Relaxed surfaces of NaNi4As3 (P4/mmm)

Miller indices refer to the conventional cell with roughly a = 4.0 Å, c = 7.8 Å. A slab's termination, or an adsorbate's site, needn't be the most stable one. Unless it was free, the lattice is the bulk crystal's, which may come from another functional.

A (001) slab (6 As, 2 Na and 8 Ni atoms), relaxed in RPBE:
16
Lattice="5.7001 0 0 0 5.7001 0 0 0 22.6285" pbc="T T F"
Na 0 0 7.519
As 2.85 0 8.619
As 0 2.85 8.619
Ni 1.433 1.433 9.931
Ni 4.267 1.433 9.931
Ni 1.433 4.267 9.931
Ni 4.267 4.267 9.931
As 0 0 11.308
As 2.85 2.85 11.32
Ni 1.417 1.417 12.698
Ni 4.283 1.417 12.698
Ni 1.417 4.283 12.698
Ni 4.283 4.283 12.698
As 2.85 0 14.01
As 0 2.85 14.01
Na 2.85 2.85 15.109

A (001) slab with H added as an adsorbate (6 As, 1 H, 2 Na and 8 Ni atoms), relaxed in RPBE with the first 9 atoms held:
17
Lattice="5.7001 0 0 0 5.7001 0 0 0 22.6285" pbc="T T F"
Na 0 0 6.269
As 2.85 0 7.369
As 0 2.85 7.369
Ni 1.433 1.433 8.681
Ni 4.267 1.433 8.681
Ni 1.433 4.267 8.681
Ni 4.267 4.267 8.681
As 0 0 10.058
As 2.85 2.85 10.07
Ni 1.487 1.348 11.433
Ni 4.213 1.348 11.433
Ni 1.487 4.352 11.433
Ni 4.213 4.352 11.433
As 0 2.85 12.48
As 2.85 0 12.863
Na 2.85 2.85 13.808
H 0 2.85 14.052

A (001) slab with H added as an adsorbate (6 As, 1 H, 2 Na and 8 Ni atoms), relaxed in RPBE with the first 9 atoms held:
17
Lattice="5.7001 0 0 0 5.7001 0 0 0 22.6285" pbc="T T F"
Na 0 0 6.269
As 2.85 0 7.369
As 0 2.85 7.369
Ni 1.433 1.433 8.681
Ni 4.267 1.433 8.681
Ni 1.433 4.267 8.681
Ni 4.267 4.267 8.681
As 0 0 10.058
As 2.85 2.85 10.07
Ni 1.45 4.314 11.411
Ni 4.25 4.314 11.411
Ni 1.354 1.47 11.525
Ni 4.346 1.47 11.525
H 0 1.172 12.435
As 2.85 0.028 12.746
As 0 3.122 12.857
Na 2.85 2.889 13.873
